Relaxed structures: amorphous SiO2/HfO2 with an oxide layer of 75% Ag and 25% Ac

Each slab has the added oxide between SiO2 below and HfO2 above. Learned potentials melted, quenched and relaxed it. DFT then relaxed only its middle, for up to 12 steps.

A slab (Ac2Ag6Hf24O102Si24), relaxed in r2SCAN:
158
Lattice="10.5 0 0 0 10.5 0 0 0 29" pbc="T T F"
O 1.726 0.815 5.429
O 8.563 4.352 5.483
O 4.494 1.259 5.628
O 8.873 7.211 5.562
O 9.904 9.843 5.55
O 7.326 1.817 5.753
O 9.898 2.016 5.787
O 2.766 3.223 5.81
O 5.592 3.574 6.034
Si 0.227 0.651 6.091
Si 2.967 1.622 6.121
Si 8.208 5.837 6.139
O 6.58 5.995 6.091
Si 8.563 2.838 6.168
Si 5.797 2.002 6.296
O 1.761 5.754 6.315
Si 9.53 8.482 6.378
Si 2.728 4.519 6.764
Si 5.654 4.928 6.9
O 0.451 7.987 6.932
O 4.114 5.325 7.025
Si 1.43 6.865 7.466
O 8.553 8.902 7.591
O 0.432 0.506 7.707
O 2.876 1.287 7.715
O 8.64 5.703 7.709
O 8.455 3.114 7.782
O 5.712 1.647 7.867
O 2.737 7.598 8.096
O 2.188 3.916 8.179
O 6.353 4.644 8.346
Si 7.969 4.474 8.556
Si 1.719 0.686 8.69
O 0.811 6.047 8.718
O 6.681 10.021 9.009
Si 8.082 9.222 9.089
Si 6.017 0.97 9.271
Si 1.757 4.865 9.426
Si 3.198 7.17 9.649
O 3.255 5.549 9.687
O 0.765 1.572 9.753
O 2.434 10.217 9.784
O 7.909 7.831 9.888
O 9.148 10.234 9.852
O 4.577 7.923 10.041
O 4.698 0.816 10.113
O 8.339 4.257 10.09
O 6.902 2 10.152
Si 10.115 0.803 10.614
O 1.007 4.343 10.697
Si 3.419 0.371 10.985
Si 7.877 2.967 10.963
O 2.268 7.282 11.08
O 9.167 2.034 11.281
Si 7.691 7.612 11.501
Ag 10.443 6.396 11.593
Si 4.848 8.359 11.613
O 2.94 1.646 11.804
O 7.296 6.093 11.871
O 6.427 8.628 11.864
O 3.943 9.657 11.94
O 0.253 0.28 11.972
Ag 4.584 3.323 12.173
O 7.159 3.542 12.312
O 8.976 8.098 12.29
Si 2.871 6.513 12.452
O 4.386 7.116 12.541
Ac 0.957 2.88 12.674
O 2.938 4.902 12.761
Si 7.801 4.979 12.986
O 9.392 4.762 13.05
Ac 8.891 10.256 13.464
O 1.994 6.87 13.773
O 7.12 5.339 14.394
Ag 1.963 8.848 14.58
O 10.091 1.695 14.723
Ag 9.904 6.414 14.81
O 1.923 3.28 14.894
O 10.079 8.864 14.852
Hf 2.568 5.174 14.984
O 5.822 8.336 15.31
O 2.335 0.264 15.407
O 4.366 5.697 15.531
O 7.752 10.132 15.663
O 5.077 0.342 15.781
Hf 6.189 6.458 15.779
Si 6.232 9.701 16.117
Hf 0.997 1.724 16.165
Ag 8.425 2.29 16.152
O 1.172 5.72 16.244
Si 3.588 0.366 16.465
O 8.193 7.338 16.584
Hf 9.407 9.111 16.665
O 3.034 1.747 17.141
O 10.327 0.385 17.376
O 0.894 8.609 17.406
O 6.916 2.639 17.517
O 1.02 3.135 17.626
O 3.634 9.652 17.552
O 6.172 6.126 17.75
O 6.363 9.431 17.686
Hf 0.966 5.051 18.187
Hf 2.671 7.923 18.162
O 2.902 5.972 18.259
O 9.586 5.554 18.612
Hf 8.057 6.893 18.579
O 9.151 8.644 18.73
O 4.284 3.824 19.024
Hf 2.711 2.429 19.096
Hf 5.999 2.578 19.17
Hf 0.337 9.696 19.232
O 4.346 1.133 19.273
O 4.311 7.877 19.346
Hf 5.311 9.794 19.329
Hf 4.955 5.809 19.363
O 1.518 0.821 19.709
O 6.767 0.742 19.819
Ag 9.32 3.554 19.762
O 1.713 4.128 19.807
O 6.668 4.481 19.801
O 6.787 7.712 19.837
O 1.553 8.166 19.765
O 0.211 2.582 21.417
O 5.461 2.582 21.423
O 0.209 6.084 21.418
O 5.459 6.085 21.423
O 0.209 9.582 21.418
O 5.458 9.583 21.424
O 2.74 2.583 21.616
O 7.988 2.584 21.62
O 2.738 6.083 21.617
O 7.986 6.086 21.621
O 2.737 9.583 21.617
O 7.986 9.584 21.621
Hf 1.626 0.834 21.901
Hf 6.875 0.834 21.909
Hf 1.627 4.332 21.902
Hf 6.877 4.334 21.907
Hf 1.625 7.833 21.902
Hf 6.873 7.835 21.91
Hf 4.212 2.582 23.007
Hf 9.464 2.583 23.005
Hf 4.21 6.082 23.007
Hf 9.462 6.084 23.005
Hf 4.209 9.583 23.008
Hf 9.462 9.583 23.005
O 0.257 0.834 23.372
O 3.064 0.834 23.43
O 5.506 0.833 23.38
O 8.317 0.834 23.433
O 0.258 4.331 23.372
O 3.066 4.333 23.431
O 5.506 4.332 23.377
O 8.318 4.336 23.432
O 0.257 7.834 23.375
O 3.064 7.833 23.429
O 5.505 7.833 23.382
O 8.317 7.835 23.434

A slab (Ac2Ag6Hf24O102Si24), relaxed in r2SCAN:
158
Lattice="10.5 0 0 0 10.5 0 0 0 29" pbc="T T F"
O 9.453 1.031 5.405
O 2.692 1.472 5.418
O 0.976 9.902 5.397
O 3.265 4.152 5.64
O 9.105 8.671 5.604
O 3.424 9.337 5.591
O 4.354 6.725 5.664
O 8.498 3.562 5.787
Si 9.963 10.041 5.917
O 0.69 3.065 6.036
Si 2.359 10.477 6.013
O 5.934 4.643 6.075
O 8.193 6.123 6.131
Si 9.647 2.476 6.2
Si 2.338 2.895 6.168
Si 4.397 5.188 6.278
Si 4.208 8.184 6.411
Si 7.524 4.675 6.515
Si 8.807 7.499 6.737
O 5.645 8.907 6.689
O 9.979 10.101 7.539
O 2.252 0.192 7.645
O 10.143 7.243 7.6
O 2.799 2.696 7.725
O 9.347 2.107 7.763
O 3.961 5.355 7.847
O 3.351 7.867 7.764
O 7.769 8.031 7.844
O 7.481 0.161 7.891
Si 6.704 9.219 7.874
O 7.533 4.379 8.102
Si 9.003 0.622 8.321
Si 2.952 1.328 8.589
Si 3.072 6.487 8.599
O 1.5 6.109 8.732
O 4.458 0.77 8.853
Si 10.492 6.694 9.085
O 5.913 9.253 9.345
O 9.446 5.497 9.507
Si 7.944 4.838 9.584
O 9.204 0.663 9.91
O 6.79 5.96 9.901
O 2.127 1.213 9.986
O 3.938 6.634 10.007
Si 5.308 0.101 10.078
Ag 0.828 9.698 10.177
O 10.396 7.775 10.254
O 8.02 3.617 10.639
O 6.481 0.973 10.734
Si 5.343 6 10.697
O 4.992 4.436 10.978
O 4.092 10.437 11.237
Hf 8.295 1.714 11.317
Si 2.907 1.07 11.446
Ag 8.452 7.54 11.556
O 3.474 2.532 11.714
O 5.652 6.849 11.998
O 10.112 2.404 12.144
Si 4.373 3.734 12.314
Ag 10.012 4.692 12.31
Ag 3.261 7.574 12.267
O 1.717 0.701 12.478
O 8.391 0.276 12.772
O 5.605 3.006 13.107
Ag 6.531 9.642 13.091
Si 0.743 1.871 13.213
O 3.79 4.852 13.297
O 0.322 6.39 13.397
O 8.294 6.905 13.807
O 1.688 2.943 13.877
O 9.906 8.958 13.962
Ac 6.14 5.97 14.245
Si 9.795 7.337 14.224
O 5.362 8.326 14.188
Si 9.181 10.387 14.172
O 10.354 1.062 14.358
O 2.771 7.642 14.424
Si 6.008 2.587 14.642
O 7.612 2.822 14.557
Ac 1.89 5.217 14.941
O 5.456 1.137 15.066
Si 4.071 8.217 15.172
O 8.291 0.188 15.464
Ag 2.823 1.108 15.462
O 5.428 3.734 15.67
O 10.174 7.08 15.796
Hf 8.913 2.21 15.988
O 10.453 3.459 15.964
O 4.652 6.933 16.098
O 3.986 9.557 16.067
Hf 5.706 0.037 16.846
O 7.058 5.616 17.292
Si 0.026 7.552 17.331
O 2.002 1.788 17.442
O 8.167 3.55 17.382
O 1.93 4.781 17.401
O 1.575 7.978 17.37
O 6.787 8.888 17.446
O 6.722 1.687 17.492
O 9.707 1.48 17.742
Hf 5.972 3.781 17.667
Hf 0.654 3.175 17.847
Hf 5.738 7.098 17.817
O 9.69 8.832 17.891
O 9.938 6.311 18.241
O 4.484 0.309 18.327
O 4.844 5.429 18.448
O 4.297 3.139 18.611
O 4.463 8.118 18.843
Hf 8.477 5.144 18.883
Hf 3.153 1.554 19.046
Hf 8.257 1.98 19.015
Hf 2.641 8.612 18.984
Hf 8.135 8.82 19.023
Hf 3.019 5.016 19.059
O 9.709 3.572 19.322
O 7.491 0.083 19.544
O 7.005 3.596 19.547
O 7.272 7.01 19.465
O 1.9 3.361 19.593
O 2.054 6.798 19.618
O 1.942 10.415 19.588
O 3.109 1.708 21.201
O 8.359 1.708 21.203
O 3.108 5.202 21.2
O 8.358 5.204 21.204
O 3.107 8.707 21.197
O 8.356 8.706 21.202
O 0.581 1.711 21.398
O 5.83 1.703 21.391
O 0.579 5.206 21.395
O 5.83 5.2 21.396
O 0.579 8.707 21.397
O 5.829 8.702 21.394
Hf 1.698 3.459 21.686
Hf 6.948 3.452 21.684
Hf 1.693 6.956 21.681
Hf 6.944 6.952 21.685
Hf 1.695 10.458 21.683
Hf 6.946 10.454 21.684
Hf 4.362 1.702 22.785
Hf 9.611 1.707 22.788
Hf 4.359 5.2 22.785
Hf 9.611 5.205 22.788
Hf 4.357 8.701 22.782
Hf 9.607 8.705 22.787
O 5.509 3.449 23.21
O 0.259 3.458 23.214
O 3.067 3.456 23.161
O 8.316 3.456 23.161
O 0.255 6.955 23.21
O 3.063 6.957 23.152
O 5.504 6.95 23.209
O 8.313 6.959 23.16
O 0.256 10.457 23.209
O 3.065 10.453 23.157
O 5.506 10.452 23.206
O 8.314 10.456 23.159

A slab (Ac2Ag6Hf24O102Si24), relaxed in r2SCAN:
158
Lattice="10.5 0 0 0 10.5 0 0 0 29" pbc="T T F"
O 9.097 1.572 5.358
O 8.231 4.339 5.446
O 7.171 6.848 5.448
O 8.261 9.441 5.503
O 0.413 10.182 5.747
Si 9.341 0.075 6.009
Si 8.939 3.014 6.149
O 5.529 4.785 6.118
Si 7.1 5.345 6.128
Si 7.196 8.347 6.136
O 3.192 10.084 6.099
O 5.653 8.899 6.153
O 5.599 0.946 6.332
O 2.897 3.779 6.571
O 10.487 3.394 6.66
Si 4.717 10.113 6.719
Si 1.708 10.411 6.731
O 1.726 1.472 7.169
O 7.702 2.66 7.173
Si 1.526 3.075 7.235
Si 4.393 4.19 7.177
Si 6.295 1.896 7.47
O 9.164 0.213 7.626
O 7.541 5.536 7.688
O 7.702 8.119 7.665
O 5.116 2.912 7.872
O 1.435 9.415 7.987
O 4.487 10.1 8.328
O 4.138 5.215 8.409
Si 7.386 6.855 8.632
O 6.744 0.899 8.662
O 1.603 3.578 8.768
Si 8.28 0.438 8.947
O 5.848 6.997 9.13
Si 1.574 9.522 9.605
Si 4.935 5.799 9.673
O 9.054 1.591 9.782
O 8.378 6.729 9.888
Si 4.357 9.872 9.902
O 8.113 9.7 9.974
O 3.021 8.964 10.062
O 1.493 0.54 10.202
O 0.47 8.591 10.337
Si 1.39 3.723 10.376
O 5.901 4.668 10.392
O 4.089 0.816 10.571
O 5.582 9.117 10.561
O 3.922 6.494 10.677
O 1.674 5.221 10.903
O 10.403 3.384 10.983
O 2.488 2.803 11.089
Si 2.646 1.195 11.221
Si 9.247 2.269 11.213
Si 7.003 9.556 11.189
Si 8.339 6.911 11.501
O 7.834 3.051 11.631
Si 6.787 4.305 11.694
Si 2.742 6.137 11.7
Si 0.496 8.105 11.884
O 6.784 0.366 12.034
O 7.514 8.204 11.968
O 7.699 5.562 12.136
O 9.847 6.97 12.081
O 1.914 7.413 12.25
O 9.588 1.287 12.468
O 2.549 0.74 12.721
O 5.759 3.896 12.917
O 3.545 5.447 12.912
O 0.215 9.328 12.894
Si 9.871 0.046 13.583
Si 4.805 4.968 13.811
Ag 9.967 4.557 13.882
Ac 6.999 1.603 13.986
O 8.403 10.107 14.058
O 5.864 6.071 14.302
O 1.232 5.711 14.656
O 2.965 8.659 14.759
O 0.162 0.589 14.867
Ag 4.971 7.971 14.931
Ac 2.704 0.623 15.029
O 4.086 4.252 15.054
O 8.843 3.015 15.167
Ag 7.514 4.891 15.247
O 1.399 2.745 15.269
O 5.04 1.761 15.414
Ag 7.664 8.83 15.531
Hf 1.626 7.516 15.598
Hf 2.24 4.413 15.823
O 10.216 8.137 16.001
Hf 10.192 2.21 16.465
Ag 9.82 5.823 16.543
O 9.039 0.536 17.034
Ag 5.149 5.84 17.022
O 2.304 6.181 16.987
O 6.454 3.924 17.176
O 6.649 8.095 17.204
O 1.858 8.766 17.221
O 1.052 0.783 17.332
Hf 5.168 2.328 17.279
O 0.66 3.935 17.332
O 6.392 0.597 17.421
Hf 10.369 9.546 17.463
O 3.84 0.718 17.633
O 3.441 3.573 17.671
O 4.287 7.558 18.03
Hf 5.082 9.428 18.01
O 8.844 2.616 18.382
O 8.674 5.871 18.374
Hf 7.843 0.763 18.747
Hf 2.498 7.71 18.843
O 8.876 9.188 18.766
Hf 2.287 0.507 18.938
Hf 1.935 4.143 18.863
Hf 7.566 4.171 18.853
Hf 7.615 7.521 18.884
O 6.366 2.385 19.324
O 6.4 5.899 19.443
O 1.385 6.001 19.427
O 0.999 9.435 19.365
O 6.411 9.417 19.446
O 3.584 9.452 19.381
O 1.401 2.339 19.46
O 2.361 0.659 21.034
O 7.612 0.667 21.041
O 2.363 4.163 21.036
O 7.613 4.157 21.041
O 2.362 7.661 21.04
O 7.612 7.661 21.04
O 5.085 0.663 21.23
O 10.334 0.661 21.23
O 5.085 4.16 21.234
O 10.335 4.163 21.232
O 5.086 7.661 21.235
O 10.334 7.662 21.233
Hf 0.949 2.412 21.516
Hf 6.202 2.412 21.526
Hf 0.95 5.913 21.522
Hf 6.199 5.91 21.524
Hf 0.95 9.412 21.52
Hf 6.199 9.413 21.521
Hf 3.613 0.66 22.62
Hf 8.865 0.661 22.625
Hf 3.613 4.159 22.622
Hf 8.865 4.16 22.625
Hf 3.614 7.66 22.623
Hf 8.864 7.661 22.624
O 2.319 2.412 22.989
O 4.76 2.409 23.048
O 7.57 2.414 23.004
O 10.013 2.41 23.045
O 2.319 5.912 22.997
O 4.761 5.91 23.048
O 7.57 5.913 22.997
O 10.011 5.911 23.048
O 2.319 9.415 22.995
O 4.76 9.411 23.046
O 7.569 9.415 22.995
O 10.011 9.412 23.048

A slab (Ac2Ag6Hf24O102Si24), relaxed in r2SCAN:
158
Lattice="10.5 0 0 0 10.5 0 0 0 29" pbc="T T F"
O 8.393 4.509 5.242
O 8.244 7.063 5.231
O 7.973 9.884 5.316
O 0.347 5.81 5.453
O 7.394 2.097 5.584
O 5.726 4.216 5.716
O 3.001 4.612 5.745
Si 9.213 5.822 5.768
O 9.852 1.128 5.92
Si 7.237 3.66 6.02
Si 8.248 0.815 6.092
Si 8.273 8.459 6.073
O 0.649 3.451 6.163
Si 1.443 4.853 6.256
O 4.195 2.248 6.353
Si 4.308 3.884 6.44
O 9.821 8.393 6.51
Si 0.405 1.994 6.8
O 1.873 1.411 7.05
O 1.326 9.439 7.32
Si 3.43 1.327 7.44
O 9.158 5.789 7.395
O 7.431 8.527 7.488
O 3.8 10.243 7.545
O 7.784 0.582 7.646
O 7.485 3.846 7.633
O 1.698 5.361 7.786
Si 0.031 8.687 7.912
O 4.382 4.26 8.044
O 3.086 7.684 8.107
O 10.147 2.132 8.195
Si 2.68 9.255 8.167
Si 8.338 4.94 8.491
Si 7.905 9.722 8.527
Si 1.965 6.646 8.726
O 0.535 7.417 8.783
O 3.798 1.893 8.912
O 9.495 9.501 8.856
O 7.59 6.164 9.232
Si 4.175 3.433 9.414
O 9.209 4.139 9.584
Si 9.671 2.581 9.674
O 7.092 8.966 9.794
O 2.317 9.578 9.752
O 2.844 3.936 10.145
O 8.445 1.665 10.239
O 5.436 3.994 10.347
O 2.265 6.385 10.273
Si 7.362 7.382 10.287
O 0.317 2.532 10.808
O 6.055 6.76 11.026
Si 2.707 5.155 11.194
O 8.664 7.429 11.292
Si 5.561 5.247 11.441
Si 1.895 9.448 11.354
O 8.87 9.956 11.414
O 0.59 8.449 11.567
Si 8.246 0.882 11.667
O 1.228 0.359 11.861
O 4.068 5.547 11.955
Si 9.53 8.645 11.991
Ag 5.106 9.82 12.029
O 6.733 0.865 12.14
Si 0.409 1.683 12.197
O 3.149 9.049 12.254
O 1.671 4.718 12.362
O 3.625 2.817 12.562
O 6.545 4.714 12.633
Ag 10.012 5.463 12.597
O 9.352 1.512 12.736
Si 2.387 3.47 13.289
O 1.095 2.465 13.429
O 9.299 8.725 13.562
Ac 5.414 2.012 13.91
Si 6.909 5.347 14.133
O 8.566 5.256 14.323
O 6.176 6.696 14.359
Ag 0.13 7.483 14.644
Ag 6.361 8.732 14.58
O 2.814 4.121 14.679
Ag 3.292 8.96 14.654
O 3.494 0.709 14.815
O 6.43 4.14 15.105
O 6.649 0.134 15.358
O 8.626 2.313 15.647
Ac 9.532 0.132 15.656
O 1.387 6.758 15.978
Hf 8.872 4.115 16.055
O 4.971 2.269 16.345
Hf 2.291 4.998 16.349
O 0.337 4.229 16.427
Hf 3.003 1.403 16.561
O 1.006 1.257 16.677
Ag 5.971 7.296 16.861
O 4.321 5.349 16.962
Hf 6.103 0.591 17.238
Hf 5.765 3.918 17.238
O 2.969 8.621 17.219
O 7.489 4.997 17.302
O 2.591 3.238 17.463
O 10.148 9.021 17.493
O 8.167 0.347 17.726
Hf 1.192 7.738 17.853
O 4.006 0.497 18.023
O 7.888 7.412 18.029
Hf 0.614 2.872 18.099
O 6.654 2.297 18.223
O 2.072 5.854 18.238
O 9.183 3.657 18.391
O 6.006 9.493 18.411
Hf 3.965 9.104 18.864
Hf 8.503 9.102 18.898
Hf 3.882 5.689 19.034
Hf 8.579 5.817 19.031
O 10.322 1.197 19.125
O 5.309 4.268 19.201
O 10.217 6.897 19.17
O 4.916 7.335 19.217
Hf 8.275 1.837 19.289
O 2.106 8.281 19.637
O 1.131 3.693 19.727
O 7.85 0.171 20.291
O 7.679 8.042 20.528
O 9.938 9.263 20.577
O 9.23 5.124 20.843
O 4.22 5.705 20.988
Hf 0.145 0.735 21.062
O 4.238 2.326 21.147
O 6.851 2.324 21.097
O 9.558 2.428 21.125
O 6.748 5.771 21.106
O 4.288 9.175 21.112
O 1.466 5.798 21.33
Hf 0.797 7.794 21.313
Hf 5.728 4.052 21.483
Hf 5.834 7.585 21.513
Hf 0.396 3.996 21.59
O 1.538 2.139 21.655
Hf 5.635 0.764 21.826
O 1.56 9.743 21.86
Hf 8.409 9.007 22.185
O 6.433 9.533 22.315
Hf 8.32 5.699 22.509
O 9.713 7.431 22.521
O 9.148 0.406 22.624
Hf 3.014 5.801 22.633
Hf 8.188 2.385 22.661
Hf 3.113 2.521 22.794
Hf 3.254 9.147 22.77
O 4.361 4.122 23.023
O 7.082 4.137 22.991
O 4.439 7.413 23.032
O 7.283 7.372 23.011
O 9.557 4.055 23.143
O 1.984 7.556 23.074
O 3.815 0.602 23.218
O 1.883 4.131 23.195
O 6.572 1.442 23.401

A slab (Ac2Ag6Hf24O102Si24), relaxed in r2SCAN:
158
Lattice="10.5 0 0 0 10.5 0 0 0 29" pbc="T T F"
O 4.413 2.258 5.386
O 3.94 5.146 5.436
O 2.058 3.404 5.575
O 4.41 7.723 5.691
O 2.868 0.084 5.847
O 1.858 6.798 5.846
O 5.436 10.142 5.778
Si 3.628 3.621 5.92
O 9.622 7.086 5.894
Si 4.308 0.776 6.135
O 0.536 1.276 6.084
O 7.02 7.79 6.052
Si 3.434 6.524 6.172
Si 5.616 8.594 6.341
O 0.703 9.109 6.265
O 10.113 3.799 6.416
Si 0.883 2.815 6.504
O 7.891 5.193 6.525
Si 0.564 7.515 6.522
Si 8.194 6.815 6.646
Si 1.424 10.497 6.584
O 8.135 2.381 7.237
Si 8.693 3.921 7.189
O 3.928 3.719 7.509
O 4.317 1.161 7.727
O 3.536 6.479 7.782
O 1.507 2.741 8.021
O 5.439 8.671 7.958
O 0.491 7.145 8.119
O 1.609 0.13 8.206
O 8.406 7.182 8.226
O 6.822 0.281 8.255
Si 7.302 1.797 8.521
Si 4.563 2.6 8.464
O 6.127 2.892 8.562
O 8.848 4.271 8.75
Si 1.221 1.483 9.008
Si 6.03 9.64 9.109
O 10.116 1.473 9.219
Si 9.74 7.282 9.165
Si 3.786 6.516 9.414
O 5.091 5.637 9.933
O 3.969 2.782 9.954
O 6.902 8.667 10.044
O 9.69 8.679 10.024
O 7.788 1.763 10.089
O 2.453 5.931 10.113
O 3.99 7.986 10.104
O 4.91 10.358 10.057
Si 9.014 4.654 10.279
O 9.834 6.055 10.252
O 1.847 1.526 10.48
Si 9.342 1.766 10.596
O 7.535 4.956 10.727
O 9.592 3.319 11.088
Si 4.105 9.305 11.072
Si 2.883 2.577 11.171
Si 6.065 5.35 11.223
O 1.978 3.866 11.537
Si 9.503 9.319 11.527
O 9.544 0.473 11.553
Ag 5.932 1.966 11.648
Si 6.739 8.321 11.612
Si 2.269 5.465 11.667
O 6.372 6.789 11.988
O 2.913 9.681 11.977
O 8.083 8.903 12.247
O 5.398 9.053 12.175
O 5.765 4.189 12.295
O 1.067 6.241 12.41
O 3.689 2.116 12.483
O 3.593 5.683 12.537
O 0.08 8.695 12.487
Si 0.543 7.435 13.398
Ag 3.467 0.481 13.859
Ag 7.143 4.178 13.953
Ac 4.354 7.34 14.005
Ag 4.265 3.698 14.123
O 1.756 8.15 14.224
O 9.984 6.813 14.412
O 6.246 6.467 15.218
O 3.854 9.424 15.325
O 8.084 4.329 15.847
Ag 6.92 8.407 15.76
O 2.865 6.709 16.028
Ag 3.01 2.389 16.123
Hf 2.026 8.59 16.146
O 4.605 4.362 16.326
O 6.321 10.368 16.283
Ac 10.133 5.574 16.427
Hf 6.623 5.266 16.772
O 2.246 0.217 16.963
Hf 4.377 10.285 17.079
O 0.552 7.875 17.23
Hf 3.511 5.534 17.528
O 8.136 6.509 17.54
O 4.961 1.651 17.617
O 8.479 1.83 17.68
O 1.415 2.776 17.776
O 5.189 6.509 17.87
O 3.287 8.587 17.934
Hf 7.18 0.4 18.003
O 1.549 5.618 18.236
O 8.375 9.434 18.435
O 6.627 3.973 18.622
O 5.51 9.7 18.705
Hf 1.477 0.896 18.782
O 9.829 4.383 18.928
O 3.481 4.12 19.089
Hf 8.473 7.663 19.147
Hf 1.433 7.783 19.136
Hf 4.994 2.811 19.21
Hf 8.452 3.006 19.207
O 0.855 9.627 19.214
Hf 1.248 3.907 19.34
Hf 4.915 7.913 19.285
O 3.168 1.448 19.726
O 6.754 1.595 19.748
O 10.383 1.879 19.75
O 3.218 6.912 19.806
O 10.224 6.954 19.799
O 6.706 7.1 19.833
O 1.477 2.892 21.396
O 4.979 2.89 21.394
O 8.479 2.89 21.394
O 1.478 8.143 21.404
O 4.977 8.141 21.399
O 8.482 8.14 21.402
O 1.48 0.365 21.593
O 4.981 0.364 21.591
O 8.484 0.363 21.594
O 1.48 5.617 21.596
O 4.979 5.616 21.595
O 8.482 5.615 21.594
Hf 3.23 1.48 21.879
Hf 6.733 1.478 21.878
Hf 10.231 1.48 21.881
Hf 3.229 6.731 21.887
Hf 6.731 6.729 21.885
Hf 10.23 6.731 21.888
Hf 1.479 4.143 22.982
Hf 4.979 4.141 22.98
Hf 8.48 4.141 22.98
Hf 1.48 9.396 22.986
Hf 4.981 9.394 22.983
Hf 8.482 9.393 22.985
O 6.73 2.849 23.348
O 3.229 0.042 23.407
O 6.732 0.041 23.406
O 10.232 0.04 23.41
O 3.232 2.849 23.35
O 10.227 2.848 23.353
O 3.229 5.289 23.41
O 6.73 5.289 23.408
O 10.23 5.288 23.41
O 3.235 8.1 23.359
O 6.728 8.101 23.354
O 10.228 8.098 23.362

A slab (Ac2Ag6Hf24O102Si24), relaxed in r2SCAN:
158
Lattice="10.5 0 0 0 10.5 0 0 0 29" pbc="T T F"
O 0.461 9.756 5.254
O 0.655 1.933 5.36
O 9.621 7.134 5.45
O 3.019 0.403 5.687
O 9.746 4.379 5.754
Si 1.363 0.512 5.864
Si 9.87 8.713 5.948
O 8.379 9.39 5.938
Si 10.28 2.947 6.345
Si 9.252 5.818 6.397
O 5.738 10.232 6.367
Si 4.124 10.233 6.745
O 7.651 5.815 6.803
O 3.642 8.702 6.805
O 8.962 2.128 6.883
O 4.944 6.432 6.881
Si 7.14 9.61 6.995
O 2.16 6.698 7.344
O 0.056 8.493 7.401
O 1.25 0.537 7.48
Si 3.674 7.267 7.516
Si 6.43 6.566 7.595
O 0.745 3.134 7.66
O 6.796 8.162 7.658
O 10.139 5.967 7.754
Si 0.728 7.141 7.996
O 7.773 0.113 8.108
O 4.055 0.388 8.238
Si 8.644 1.46 8.334
Si 0.999 1.764 8.517
O 10.084 1.249 9.106
O 6.143 5.999 9.117
O 3.961 7.389 9.111
O 2.309 1.966 9.435
O 7.966 2.484 9.374
O 0.616 7.412 9.622
Si 3.657 1.055 9.654
O 5.053 1.761 10.118
Si 5.012 6.64 10.116
O 8.573 6.491 10.328
Si 9.851 7.498 10.646
O 9.347 9.048 10.838
O 3.244 0.099 10.9
Si 8.451 2.621 10.934
O 4.325 5.483 11.027
O 7.031 0.069 11.127
O 5.566 7.79 11.123
O 9.293 3.982 11.178
Si 6.023 1.377 11.372
O 9.253 1.288 11.483
Si 8.898 5.505 11.628
Si 8.582 10.291 11.589
O 7.015 2.616 11.687
O 10.177 6.544 12.007
Si 3.634 0.188 12.497
O 5.035 1.044 12.603
Si 4.244 5.259 12.663
Si 5.179 8.101 12.682
O 7.787 5.349 12.765
O 3.959 9.143 12.862
O 5.396 4.211 13.146
O 8.753 9.926 13.177
O 2.869 4.709 13.257
O 4.643 6.716 13.298
O 6.472 8.742 13.384
O 2.574 0.81 13.518
Ag 1.453 6.558 13.735
Si 6.853 4.509 13.855
Ag 10.055 0.92 14.255
Ag 1.592 9.323 14.275
Si 7.651 9.386 14.294
O 7.448 3.109 14.375
Ac 2.992 2.896 15.04
O 6.552 5.496 15.072
O 7.291 0.157 15.2
O 0.407 2.59 15.176
O 8.256 8.165 15.151
Ag 2.899 7.442 15.814
Ag 0.116 7.683 15.799
O 5.075 1.864 15.923
Hf 6.945 2.06 15.998
O 5.165 7.985 15.968
Si 0.005 3.831 16.121
O 1.413 4.679 16.142
O 9.133 4.657 16.079
Hf 6.822 7.104 16.163
Ac 5.013 9.994 17.356
O 7.136 3.318 17.621
O 3.307 3.478 17.73
O 7.233 8.608 17.721
O 7.185 0.831 17.814
O 2.917 0.884 17.821
O 10.442 3.405 17.758
O 2.956 8.738 17.831
O 7.013 6.058 17.895
O 3.286 6.163 17.906
O 10.312 8.731 17.918
O 10.297 0.744 18.037
O 10.377 5.966 18.092
Hf 8.593 4.739 18.167
Hf 1.641 4.823 18.275
Hf 8.666 9.943 18.394
Hf 1.478 9.994 18.398
Ag 4.545 4.754 18.635
Hf 3.358 2.068 19.412
Hf 6.897 2.126 19.429
O 5.128 8.519 19.419
Hf 10.375 2.161 19.504
Hf 6.864 7.426 19.484
Hf 10.339 7.377 19.544
Hf 3.341 7.551 19.487
O 5.16 3.228 19.622
O 1.61 3.318 19.666
O 8.657 3.313 19.654
O 5.1 0.852 19.819
O 8.585 6.026 19.922
O 1.648 6.069 19.943
O 1.537 8.607 19.883
O 8.607 8.583 19.869
O 1.587 0.795 19.989
O 8.585 0.779 19.975
O 5.162 6.117 19.971
O 3.356 1.948 21.614
O 6.857 1.949 21.615
O 10.359 1.947 21.617
O 3.359 7.199 21.613
O 6.861 7.2 21.612
O 10.361 7.2 21.611
O 3.359 4.672 21.81
O 6.856 4.672 21.809
O 10.355 4.672 21.811
O 3.358 9.921 21.808
O 6.86 9.924 21.809
O 10.358 9.92 21.811
Hf 1.608 0.536 22.099
Hf 5.109 0.536 22.097
Hf 8.61 0.537 22.1
Hf 1.607 5.785 22.095
Hf 5.108 5.787 22.096
Hf 8.606 5.786 22.097
Hf 3.357 3.199 23.199
Hf 6.855 3.199 23.199
Hf 10.357 3.2 23.201
Hf 3.358 8.45 23.197
Hf 10.358 8.447 23.198
Hf 6.859 8.45 23.197
O 1.608 1.904 23.572
O 5.107 1.903 23.569
O 8.609 1.905 23.572
O 1.607 4.345 23.622
O 5.107 4.346 23.624
O 8.604 4.345 23.625
O 1.607 7.154 23.566
O 5.11 7.155 23.567
O 8.608 7.154 23.568
O 1.609 9.595 23.625
O 5.107 9.596 23.621
O 8.607 9.596 23.626
